Relaxed structures: Im-3m Mo(111) on R-3c Ti2O3(0001)

4 cells of Mo(111) on 3 of Ti2O3(0001), with [1-10] along [10-10]; the film is strained by −1.0% and −1.0% in the plane and +0.9% along its normal. The learned potential PET-MAD placed the film on the substrate, for up to three pairs of terminations. DFT then relaxed up to 6 Å on each side of the interface, with the rest of the substrate held and the rest of the film rigid, and the same atoms of each slab alone.

The strained slab of Im-3m Mo(111) alone (Mo52), relaxed in r2SCAN+rVV10:
52
Lattice="0 8.8162 0 -7.635 -4.4081 0 0 0 24" pbc="T T F"
Mo -6.729 -3.612 6.762
Mo -2.912 -1.408 6.762
Mo -6.729 0.796 6.762
Mo -2.912 3 6.762
Mo -5.465 -1.423 7.497
Mo -1.648 0.781 7.497
Mo -5.465 2.985 7.497
Mo -1.648 5.189 7.497
Mo -4.183 0.798 8.239
Mo -0.366 3.002 8.239
Mo -4.183 5.206 8.239
Mo -0.366 7.41 8.239
Mo -6.739 -3.629 9.242
Mo -2.922 -1.425 9.242
Mo -6.739 0.779 9.242
Mo -2.922 2.983 9.242
Mo -5.469 -1.429 10.134
Mo -1.652 0.775 10.134
Mo -5.469 2.979 10.134
Mo -1.652 5.183 10.134
Mo -4.197 0.775 11.073
Mo -0.379 2.979 11.073
Mo -4.196 5.183 11.073
Mo -0.379 7.387 11.073
Mo -6.748 -3.643 11.991
Mo -2.93 -1.439 11.991
Mo -6.748 0.765 11.991
Mo -2.93 2.969 11.991
Mo -5.475 -1.44 12.949
Mo -1.657 0.764 12.949
Mo -5.475 2.968 12.949
Mo -1.657 5.172 12.949
Mo -4.202 0.764 13.846
Mo -0.384 2.969 13.846
Mo -4.202 5.173 13.846
Mo -0.384 7.377 13.846
Mo -6.746 -3.645 14.754
Mo -2.929 -1.441 14.754
Mo -6.746 0.763 14.754
Mo -2.929 2.967 14.754
Mo -5.474 -1.441 15.75
Mo -1.656 0.764 15.75
Mo -5.474 2.968 15.75
Mo -1.656 5.172 15.75
Mo -4.201 0.761 16.5
Mo -0.383 2.965 16.5
Mo -4.201 5.169 16.5
Mo -0.383 7.373 16.5
Mo -6.742 -3.648 17.221
Mo -2.924 -1.444 17.221
Mo -6.742 0.76 17.221
Mo -2.924 2.964 17.221
